Relaxed structures from a DFT study of SiCl2OCH3 adsorbed on Si-terminated TaSi2(10-12)

They can include metastable forms and reference structures, such as a clean host or a free molecule. Learned potentials proposed many of the starting structures, and made any amorphous part.

A slab (CCl2H3OSi61Ta27), relaxed in rev-vdW-DF2 with the first 45 atoms held:
95
Lattice="14.3049 0 0 -4.6427 10.6756 0 0 0 25" pbc="T T F"
Si 10.787 1.638 6
Si 6.519 2.264 6.038
Si -0.298 5.197 6
Si 9.74 5.822 6.038
Si 2.923 8.755 6
Si -1.344 9.381 6.038
Si 13.721 0.529 6.488
Si 2.636 4.087 6.488
Si 5.857 7.646 6.488
Ta 8.317 0.564 6.88
Si 4.068 1.101 6.86
Ta 11.538 4.123 6.88
Si 7.289 4.66 6.86
Ta 0.454 7.681 6.88
Si 10.509 8.218 6.86
Ta 0.257 3.004 7.31
Ta 3.478 6.563 7.31
Ta 6.698 10.121 7.31
Ta 1.67 0.107 7.74
Ta 4.891 3.665 7.74
Ta 8.112 7.224 7.74
Si 9.069 3.049 7.759
Si -2.015 6.607 7.759
Si 1.205 10.166 7.759
Si 12.182 1.921 8.132
Si 1.098 5.48 8.132
Si 4.319 9.038 8.132
Si 6.761 2.045 8.581
Si 2.493 2.671 8.62
Si 9.981 5.604 8.581
Si 5.714 6.229 8.62
Si -1.103 9.162 8.581
Si 8.935 9.788 8.62
Si 9.695 0.936 9.069
Si -1.389 4.494 9.069
Si 1.831 8.053 9.069
Si 0.042 1.508 9.442
Si 3.263 5.067 9.442
Si 6.483 8.625 9.442
Ta 4.291 0.971 9.461
Ta 7.512 4.53 9.461
Ta 10.733 8.088 9.461
Ta 10.536 3.411 9.891
Ta -0.548 6.97 9.891
Ta 2.672 10.528 9.891
Ta 11.951 0.512 10.299
Si 5.074 3.456 10.338
Ta 0.857 4.077 10.292
Si 8.264 7.002 10.311
Ta 4.091 7.623 10.306
Si -2.826 10.55 10.31
Si 8.164 2.341 10.725
Si 11.392 5.886 10.687
Si 0.317 9.447 10.702
Si 2.68 2.439 11.172
Si 12.782 3.079 11.163
Si 1.691 6.636 11.176
Si 4.923 10.184 11.157
Si 5.933 5.994 11.274
Si 9.147 9.574 11.257
Si 5.634 1.394 11.731
Si 8.85 4.925 11.709
Si -2.221 8.473 11.717
Ta 0.283 1.405 12.023
Ta 3.487 4.953 12.024
Ta 6.733 8.519 12.028
Si 10.424 1.897 12.186
Si -0.683 5.476 12.201
Si 2.564 9.006 12.198
Ta 3.312 0.232 12.382
Ta 9.763 7.345 12.387
Ta 6.53 3.792 12.532
Ta 11.143 4.474 12.822
Ta 0.042 8.005 12.835
Si 12.223 0.266 12.941
Ta 7.915 0.909 12.877
Si 1.137 3.799 12.928
Si 4.356 7.347 12.954
Si 3.922 2.669 13.215
Si -3.717 9.776 13.248
Si 7.389 6.251 13.263
Si 0.973 10.353 13.52
Si 12.784 2.662 13.568
Si 8.969 3.312 13.572
Si 1.636 6.159 13.584
Si -2.222 6.868 13.618
Si 4.912 9.743 13.554
O 6.136 3.193 14.789
Si 7.084 1.789 15.175
H 4.774 4.643 15.355
C 5.639 4.121 15.787
H 6.432 4.845 16.026
Cl 5.777 0.742 16.488
Cl 8.459 2.529 16.611
H 5.338 3.56 16.682

A slab (CCl2H3OSi61Ta27), relaxed in rev-vdW-DF2 with the first 45 atoms held:
95
Lattice="14.3049 0 0 -4.6427 10.6756 0 0 0 25" pbc="T T F"
Si 10.787 1.638 6
Si 6.519 2.264 6.038
Si -0.298 5.197 6
Si 9.74 5.822 6.038
Si 2.923 8.755 6
Si -1.344 9.381 6.038
Si 13.721 0.529 6.488
Si 2.636 4.087 6.488
Si 5.857 7.646 6.488
Ta 8.317 0.564 6.88
Si 4.068 1.101 6.86
Ta 11.538 4.123 6.88
Si 7.289 4.66 6.86
Ta 0.454 7.681 6.88
Si 10.509 8.218 6.86
Ta 0.257 3.004 7.31
Ta 3.478 6.563 7.31
Ta 6.698 10.121 7.31
Ta 1.67 0.107 7.74
Ta 4.891 3.665 7.74
Ta 8.112 7.224 7.74
Si 9.069 3.049 7.759
Si -2.015 6.607 7.759
Si 1.205 10.166 7.759
Si 12.182 1.921 8.132
Si 1.098 5.48 8.132
Si 4.319 9.038 8.132
Si 6.761 2.045 8.581
Si 2.493 2.671 8.62
Si 9.981 5.604 8.581
Si 5.714 6.229 8.62
Si -1.103 9.162 8.581
Si 8.935 9.788 8.62
Si 9.695 0.936 9.069
Si -1.389 4.494 9.069
Si 1.831 8.053 9.069
Si 0.042 1.508 9.442
Si 3.263 5.067 9.442
Si 6.483 8.625 9.442
Ta 4.291 0.971 9.461
Ta 7.512 4.53 9.461
Ta 10.733 8.088 9.461
Ta 10.536 3.411 9.891
Ta -0.548 6.97 9.891
Ta 2.672 10.528 9.891
Ta 11.951 0.515 10.303
Si 5.042 3.442 10.31
Ta 0.863 4.073 10.3
Si 8.27 7.007 10.312
Ta 4.088 7.646 10.313
Si -2.821 10.557 10.315
Si 8.182 2.333 10.696
Si 11.399 5.883 10.696
Si 0.311 9.443 10.697
Si 4.937 10.234 11.13
Si 12.776 3.083 11.175
Si 1.691 6.638 11.176
Si 2.699 2.456 11.254
Si 5.924 6.019 11.25
Si 9.144 9.579 11.264
Si 5.659 1.367 11.715
Si 8.878 4.932 11.689
Si -2.213 8.479 11.717
Ta 0.283 1.407 12.029
Ta 3.503 4.953 12.024
Ta 6.725 8.525 12.023
Si 10.405 1.927 12.224
Si -0.683 5.484 12.209
Si 2.528 9.021 12.209
Ta 3.328 0.233 12.387
Ta 6.545 3.8 12.373
Ta 9.769 7.351 12.385
Ta 11.13 4.479 12.844
Ta 0.052 8.027 12.844
Si 12.201 0.268 12.946
Ta 7.939 0.92 12.879
Si 1.126 3.807 12.942
Si 4.34 7.308 12.932
Si 4.15 2.658 13.237
Si 7.389 6.22 13.234
Si -3.712 9.782 13.245
Si 4.845 9.595 13.52
Si 12.767 2.656 13.578
Si 8.852 3.35 13.607
Si 1.646 6.17 13.579
Si -2.22 6.873 13.622
Si 0.993 10.425 13.589
O 4.816 9.708 15.324
Si 8.63 0.659 15.371
H 5.718 7.958 15.958
Cl 10.178 1.723 16.319
C 5.584 8.982 16.328
H 6.553 9.479 16.463
Cl 7.299 0.341 16.951
H 5.003 8.989 17.257

A slab (CCl2H3OSi61Ta27), relaxed in rev-vdW-DF2 with the first 45 atoms held:
95
Lattice="14.3049 0 0 -4.6427 10.6756 0 0 0 25" pbc="T T F"
Si 10.787 1.638 6
Si 6.519 2.264 6.038
Si -0.298 5.197 6
Si 9.74 5.822 6.038
Si 2.923 8.755 6
Si -1.344 9.381 6.038
Si 13.721 0.529 6.488
Si 2.636 4.087 6.488
Si 5.857 7.646 6.488
Ta 8.317 0.564 6.88
Si 4.068 1.101 6.86
Ta 11.538 4.123 6.88
Si 7.289 4.66 6.86
Ta 0.454 7.681 6.88
Si 10.509 8.218 6.86
Ta 0.257 3.004 7.31
Ta 3.478 6.563 7.31
Ta 6.698 10.121 7.31
Ta 1.67 0.107 7.74
Ta 4.891 3.665 7.74
Ta 8.112 7.224 7.74
Si 9.069 3.049 7.759
Si -2.015 6.607 7.759
Si 1.205 10.166 7.759
Si 12.182 1.921 8.132
Si 1.098 5.48 8.132
Si 4.319 9.038 8.132
Si 6.761 2.045 8.581
Si 2.493 2.671 8.62
Si 9.981 5.604 8.581
Si 5.714 6.229 8.62
Si -1.103 9.162 8.581
Si 8.935 9.788 8.62
Si 9.695 0.936 9.069
Si -1.389 4.494 9.069
Si 1.831 8.053 9.069
Si 0.042 1.508 9.442
Si 3.263 5.067 9.442
Si 6.483 8.625 9.442
Ta 4.291 0.971 9.461
Ta 7.512 4.53 9.461
Ta 10.733 8.088 9.461
Ta 10.536 3.411 9.891
Ta -0.548 6.97 9.891
Ta 2.672 10.528 9.891
Ta 11.948 0.514 10.297
Si 5.041 3.441 10.323
Ta 0.864 4.078 10.302
Si 8.276 7.006 10.316
Ta 4.088 7.635 10.293
Si -2.814 10.565 10.31
Si 8.183 2.321 10.694
Si 11.404 5.88 10.694
Si 0.315 9.441 10.694
Si 2.694 2.45 11.24
Si 12.778 3.089 11.174
Si 1.686 6.648 11.175
Si 9.15 9.579 11.25
Si 4.906 10.202 11.164
Si 5.877 5.999 11.294
Si 5.652 1.352 11.708
Si 8.879 4.889 11.725
Si -2.207 8.486 11.709
Ta 0.285 1.41 12.023
Ta 3.483 4.97 12.022
Ta 6.721 8.551 12.002
Si 10.421 1.913 12.191
Si -0.676 5.485 12.209
Si 2.531 9.043 12.209
Ta 3.328 0.231 12.388
Ta 6.55 3.759 12.439
Ta 9.789 7.351 12.375
Ta 7.914 0.909 12.838
Ta 11.135 4.475 12.846
Ta 0.048 8.04 12.843
Si 12.219 0.272 12.94
Si 1.125 3.83 12.947
Si 4.314 7.394 12.929
Si 4.144 2.653 13.233
Si 7.441 6.339 13.189
Si -3.719 9.784 13.243
Si 12.769 2.646 13.578
Si 8.917 3.264 13.614
Si 1.674 6.211 13.581
Si -2.21 6.876 13.612
Si 4.935 9.79 13.571
Si 1.007 10.432 13.624
Si 6.239 4.431 14.941
O 7.081 6.036 14.951
H 7.954 7.75 15.719
Cl 4.438 5.025 15.88
C 7.201 7.015 16.03
H 6.224 7.491 16.185
Cl 7.197 3.503 16.564
H 7.525 6.477 16.928

A slab (CCl2H3OSi61Ta27), relaxed in rev-vdW-DF2 with the first 45 atoms held:
95
Lattice="14.3049 0 0 -4.6427 10.6756 0 0 0 25" pbc="T T F"
Si 10.787 1.638 6
Si 6.519 2.264 6.038
Si -0.298 5.197 6
Si 9.74 5.822 6.038
Si 2.923 8.755 6
Si -1.344 9.381 6.038
Si 13.721 0.529 6.488
Si 2.636 4.087 6.488
Si 5.857 7.646 6.488
Ta 8.317 0.564 6.88
Si 4.068 1.101 6.86
Ta 11.538 4.123 6.88
Si 7.289 4.66 6.86
Ta 0.454 7.681 6.88
Si 10.509 8.218 6.86
Ta 0.257 3.004 7.31
Ta 3.478 6.563 7.31
Ta 6.698 10.121 7.31
Ta 1.67 0.107 7.74
Ta 4.891 3.665 7.74
Ta 8.112 7.224 7.74
Si 9.069 3.049 7.759
Si -2.015 6.607 7.759
Si 1.205 10.166 7.759
Si 12.182 1.921 8.132
Si 1.098 5.48 8.132
Si 4.319 9.038 8.132
Si 6.761 2.045 8.581
Si 2.493 2.671 8.62
Si 9.981 5.604 8.581
Si 5.714 6.229 8.62
Si -1.103 9.162 8.581
Si 8.935 9.788 8.62
Si 9.695 0.936 9.069
Si -1.389 4.494 9.069
Si 1.831 8.053 9.069
Si 0.042 1.508 9.442
Si 3.263 5.067 9.442
Si 6.483 8.625 9.442
Ta 4.291 0.971 9.461
Ta 7.512 4.53 9.461
Ta 10.733 8.088 9.461
Ta 10.536 3.411 9.891
Ta -0.548 6.97 9.891
Ta 2.672 10.528 9.891
Ta 11.952 0.511 10.302
Si 5.042 3.441 10.31
Ta 0.865 4.074 10.3
Si 8.27 6.999 10.31
Ta 4.084 7.63 10.3
Si -2.811 10.562 10.309
Si 8.186 2.326 10.698
Si 11.398 5.895 10.692
Si 0.312 9.442 10.695
Si 12.785 3.069 11.138
Si 5.923 6.017 11.238
Si 1.694 6.639 11.172
Si 4.916 10.187 11.175
Si 2.704 2.462 11.262
Si 9.139 9.578 11.264
Si 5.642 1.36 11.709
Si 8.873 4.937 11.738
Si -2.209 8.487 11.704
Ta 0.293 1.402 12.024
Ta 3.51 4.966 12.025
Ta 6.731 8.522 12.022
Si 10.4 1.916 12.221
Si -0.673 5.483 12.205
Si 2.534 9.027 12.21
Ta 3.321 0.233 12.385
Ta 6.541 3.791 12.38
Ta 9.767 7.354 12.382
Ta 7.9 0.88 12.807
Ta 0.048 8.027 12.839
Si 1.13 3.828 12.937
Ta 11.162 4.483 12.858
Si 4.362 7.362 12.941
Si 12.193 0.258 12.954
Si 4.161 2.662 13.243
Si 7.314 6.228 13.243
Si -3.706 9.778 13.239
Si 12.819 2.655 13.518
Si 8.808 3.223 13.608
Si 1.682 6.208 13.576
Si -2.194 6.879 13.614
Si 4.872 9.729 13.581
Si 0.999 10.433 13.617
O 9.081 3.518 15.401
Si 10.494 4.626 15.353
H 7.521 2.387 16.155
Cl 9.628 6.322 16.249
C 8.157 3.215 16.492
H 7.559 4.109 16.706
Cl 11.642 3.841 16.92
H 8.757 2.922 17.361

A slab (CCl2H3OSi61Ta27), relaxed in rev-vdW-DF2 with the first 45 atoms held:
95
Lattice="14.3049 0 0 -4.6427 10.6756 0 0 0 25" pbc="T T F"
Si 10.787 1.638 6
Si 6.519 2.264 6.038
Si -0.298 5.197 6
Si 9.74 5.822 6.038
Si 2.923 8.755 6
Si -1.344 9.381 6.038
Si 13.721 0.529 6.488
Si 2.636 4.087 6.488
Si 5.857 7.646 6.488
Ta 8.317 0.564 6.88
Si 4.068 1.101 6.86
Ta 11.538 4.123 6.88
Si 7.289 4.66 6.86
Ta 0.454 7.681 6.88
Si 10.509 8.218 6.86
Ta 0.257 3.004 7.31
Ta 3.478 6.563 7.31
Ta 6.698 10.121 7.31
Ta 1.67 0.107 7.74
Ta 4.891 3.665 7.74
Ta 8.112 7.224 7.74
Si 9.069 3.049 7.759
Si -2.015 6.607 7.759
Si 1.205 10.166 7.759
Si 12.182 1.921 8.132
Si 1.098 5.48 8.132
Si 4.319 9.038 8.132
Si 6.761 2.045 8.581
Si 2.493 2.671 8.62
Si 9.981 5.604 8.581
Si 5.714 6.229 8.62
Si -1.103 9.162 8.581
Si 8.935 9.788 8.62
Si 9.695 0.936 9.069
Si -1.389 4.494 9.069
Si 1.831 8.053 9.069
Si 0.042 1.508 9.442
Si 3.263 5.067 9.442
Si 6.483 8.625 9.442
Ta 4.291 0.971 9.461
Ta 7.512 4.53 9.461
Ta 10.733 8.088 9.461
Ta 10.536 3.411 9.891
Ta -0.548 6.97 9.891
Ta 2.672 10.528 9.891
Ta 11.948 0.515 10.296
Si 5.046 3.445 10.313
Ta 0.865 4.073 10.302
Si 8.26 7 10.31
Ta 4.087 7.623 10.297
Si -2.824 10.564 10.316
Si 8.18 2.326 10.681
Si 11.397 5.89 10.701
Si 0.315 9.43 10.734
Si 2.703 2.445 11.22
Si 12.776 3.073 11.168
Si 1.69 6.642 11.182
Si 9.145 9.58 11.232
Si 4.925 10.199 11.17
Si 5.931 6.015 11.254
Si 5.647 1.379 11.72
Si 8.858 4.923 11.726
Si -2.212 8.499 11.715
Ta 0.281 1.409 12.018
Ta 3.505 4.968 12.025
Ta 6.732 8.523 12.024
Si 10.416 1.909 12.205
Si -0.631 5.435 12.202
Si 2.591 9.002 12.182
Ta 3.316 0.24 12.443
Ta 6.543 3.789 12.399
Ta 9.749 7.364 12.391
Ta 7.941 0.921 12.807
Ta 11.126 4.428 12.831
Si 12.218 0.244 12.94
Si 4.378 7.374 12.941
Ta 0.051 8.036 12.923
Si 1.157 3.784 12.956
Si 4.108 2.706 13.216
Si 7.348 6.224 13.262
Si -3.764 9.804 13.258
Si -2.266 6.738 13.457
Si 12.744 2.605 13.574
Si 8.873 3.287 13.611
Si 1.7 6.184 13.576
Si 4.891 9.753 13.581
Si 1.112 10.442 13.598
Si -1.188 10.558 14.955
O 5.141 0.3 15.329
Cl -0.819 8.402 15.513
H 6.919 0.546 16.337
C 5.906 0.188 16.561
Cl 2.44 0.583 16.633
H 1.287 9.817 16.892
H 5.426 0.826 17.313
